Relaxed crystal structures

MgV5O12 (P1), relaxed in HSE06:
{"group": "P1", "cell": {"a": 5.774, "b": 6.666, "c": 6.762, "alpha": 84.35, "beta": 74.44, "gamma": 75.13}, "sites": [["Mg", "1a", -0.0019, 0.002, -0.001], ["V", "1a", 0.4795, 0.8348, 0.1689], ["V", "1a", 0.4934, 0.3067, 0.2849], ["V", "1a", 0.5065, 0.7049, 0.6914], ["V", "1a", 0.9878, 0.1241, 0.4795], ["V", "1a", 0.9956, 0.5329, 0.8736], ["O", "1a", 0.0067, 0.3083, 0.9888], ["O", "1a", 0.1417, 0.9597, 0.2564], ["O", "1a", 0.2107, 0.2908, 0.4299], ["O", "1a", 0.2976, 0.5454, 0.741], ["O", "1a", 0.4034, 0.877, 0.8781], ["O", "1a", 0.4722, 0.5424, 0.1677], ["O", "1a", 0.5232, 0.812, 0.4616], ["O", "1a", 0.6046, 0.1022, 0.124], ["O", "1a", 0.6938, 0.2747, 0.4399], ["O", "1a", 0.8023, 0.5612, 0.7054], ["O", "1a", 0.8704, 0.7249, 0.0412], ["O", "1a", 0.9917, 0.9999, 0.6994]]}

BaMgFe4O8 (P-31m), relaxed in HSE06:
{"group": "P-31m", "cell": {"a": 5.313, "c": 7.215}, "sites": [["Ba", "1a", 0, 0, 0], ["Mg", "1b", 0, 0, 0.5], ["Fe", "4h", "1/3", "2/3", 0.2559], ["O", "2c", "1/3", "2/3", 0], ["O", "6k", 0.3188, 0, 0.3212]]}

SrMgFe4O8 (P-31m), relaxed in HSE06:
{"group": "P-31m", "cell": {"a": 5.283, "c": 7.148}, "sites": [["Sr", "1a", 0, 0, 0], ["Mg", "1b", 0, 0, 0.5], ["Fe", "4h", "1/3", "2/3", 0.2558], ["O", "2c", "1/3", "2/3", 0], ["O", "6k", 0.3135, 0, 0.3175]]}

CaMgFe4O8 (P-31m), relaxed in HSE06:
{"group": "P-31m", "cell": {"a": 5.267, "c": 7.09}, "sites": [["Ca", "1a", 0, 0, 0], ["Mg", "1b", 0, 0, 0.5], ["Fe", "4h", "1/3", "2/3", 0.256], ["O", "2c", "1/3", "2/3", 0], ["O", "6k", 0.3099, 0, 0.3147]]}

KMgCoFe3O8 (P3), relaxed in HSE06:
{"group": "P3", "cell": {"a": 5.277, "c": 7.197}, "sites": [["K", "1a", 0, 0, 0], ["Mg", "1a", 0, 0, 0.5126], ["Co", "1b", "1/3", "2/3", 0.2511], ["Fe", "1b", "1/3", "2/3", 0.7487], ["Fe", "1c", "2/3", "1/3", 0.2527], ["Fe", "1c", "2/3", "1/3", 0.7509], ["O", "1b", "1/3", "2/3", 0.0097], ["O", "1c", "2/3", "1/3", 0.0048], ["O", "3d", 0.3274, -0.0113, 0.3266], ["O", "3d", 0.6745, -0.0015, 0.677]]}

Cs3MgCo2FeO8 (P-4), relaxed in HSE06:
{"group": "P-4", "cell": {"a": 5.866, "c": 8.446}, "sites": [["Mg", "1a", 0, 0, 0], ["Fe", "1d", 0.5, 0.5, 0.5], ["Co", "2g", 0, 0.5, 0.2529], ["Cs", "1c", 0.5, 0.5, 0], ["Cs", "2g", 0, 0.5, 0.707], ["O", "4h", 0.0553, 0.2646, 0.132], ["O", "4h", 0.2489, 0.5466, 0.3743]]}

MgFe4O7 (C2/c), relaxed in HSE06:
{"group": "C2/c", "cell": {"a": 12.955, "b": 9.004, "c": 5.491, "beta": 106.47}, "sites": [["Mg", "4e", 0, 0.7847, 0.25], ["Fe", "8f", 0.1461, 0.0835, 0.3361], ["Fe", "8f", 0.1182, 0.4383, 0.1939], ["O", "4e", 0, 0.5484, 0.25], ["O", "8f", 0.1031, 0.0833, 0.6322], ["O", "8f", 0.1001, 0.2409, 0.1157], ["O", "8f", 0.2007, 0.4402, 0.5367]]}

KSrMg2CoFe7O16 (P1), relaxed in HSE06:
{"group": "P1", "cell": {"a": 10.577, "b": 5.278, "c": 7.179, "alpha": 90.07, "beta": 90.16, "gamma": 120.15}, "sites": [["K", "1a", -0.0045, -0.0052, -0.0007], ["Sr", "1a", 0.5177, 0.0146, 0.9943], ["Mg", "1a", -0.002, -0.0067, 0.5073], ["Mg", "1a", 0.5011, 0.0045, 0.5038], ["Co", "1a", 0.1666, 0.6647, 0.2503], ["Fe", "1a", 0.6667, 0.6674, 0.2547], ["Fe", "1a", 0.3333, 0.3308, 0.2538], ["Fe", "1a", 0.8323, 0.3356, 0.2545], ["Fe", "1a", 0.1677, 0.6661, 0.7473], ["Fe", "1a", 0.6669, 0.6675, 0.7452], ["Fe", "1a", 0.3333, 0.3356, 0.7488], ["Fe", "1a", 0.8342, 0.3333, 0.747], ["O", "1a", 0.1711, 0.6726, 0.0077], ["O", "1a", 0.6547, 0.6538, 0.0002], ["O", "1a", 0.336, 0.3486, 0.0032], ["O", "1a", 0.8184, 0.3173, 0.0017], ["O", "1a", 0.1645, 0.9859, 0.3277], ["O", "1a", 0.006, 0.3371, 0.321], ["O", "1a", 0.3325, 0.6752, 0.3221], ["O", "1a", 0.6548, 0, 0.3167], ["O", "1a", 0.4984, 0.3144, 0.3212], ["O", "1a", 0.839, 0.6799, 0.3276], ["O", "1a", 0.3442, 0.0009, 0.6909], ["O", "1a", 0.0024, 0.6777, 0.6793], ["O", "1a", 0.1624, 0.3253, 0.6725], ["O", "1a", 0.838, 0.0002, 0.6714], ["O", "1a", 0.4997, 0.6859, 0.6801], ["O", "1a", 0.6574, 0.3143, 0.6833]]}

SrMgFe4O8 (P63/mcm), relaxed in HSE06:
{"group": "P6_3/mcm", "cell": {"a": 5.284, "c": 14.292}, "sites": [["Sr", "2a", 0, 0, 0.25], ["Mg", "2b", 0, 0, 0], ["Fe", "8h", "1/3", "2/3", 0.1221], ["O", "4c", "1/3", "2/3", 0.25], ["O", "12k", 0.3135, 0, 0.0913]]}

SrMgFe4O8 (P21), relaxed in HSE06:
{"group": "P2_1", "cell": {"a": 8.528, "b": 9.232, "c": 5.265, "beta": 101.16}, "sites": [["Mg", "2a", 0.4425, 0, 0.3154], ["Sr", "2a", 0.0302, 1.0546, 0.2102], ["Fe", "2a", 0.2002, 0.9061, 0.7691], ["Fe", "2a", 0.7967, 0.9063, 0.6879], ["Fe", "2a", 0.6991, 0.7409, 0.1789], ["Fe", "2a", 0.6829, 0.2236, 0.7391], ["O", "2a", 0.229, 0.2256, 0.4667], ["O", "2a", 0.7225, 0.3862, 0.5367], ["O", "2a", 0.6387, 0.0492, 0.5618], ["O", "2a", 0.2961, 1.0596, 0.9896], ["O", "2a", 0.1859, 0.3768, 0.9622], ["O", "2a", 0.1701, 0.7411, 0.9543], ["O", "2a", 0.5061, 0.3091, 0.8332], ["O", "2a", 0.9956, 0.9834, 0.6643]]}
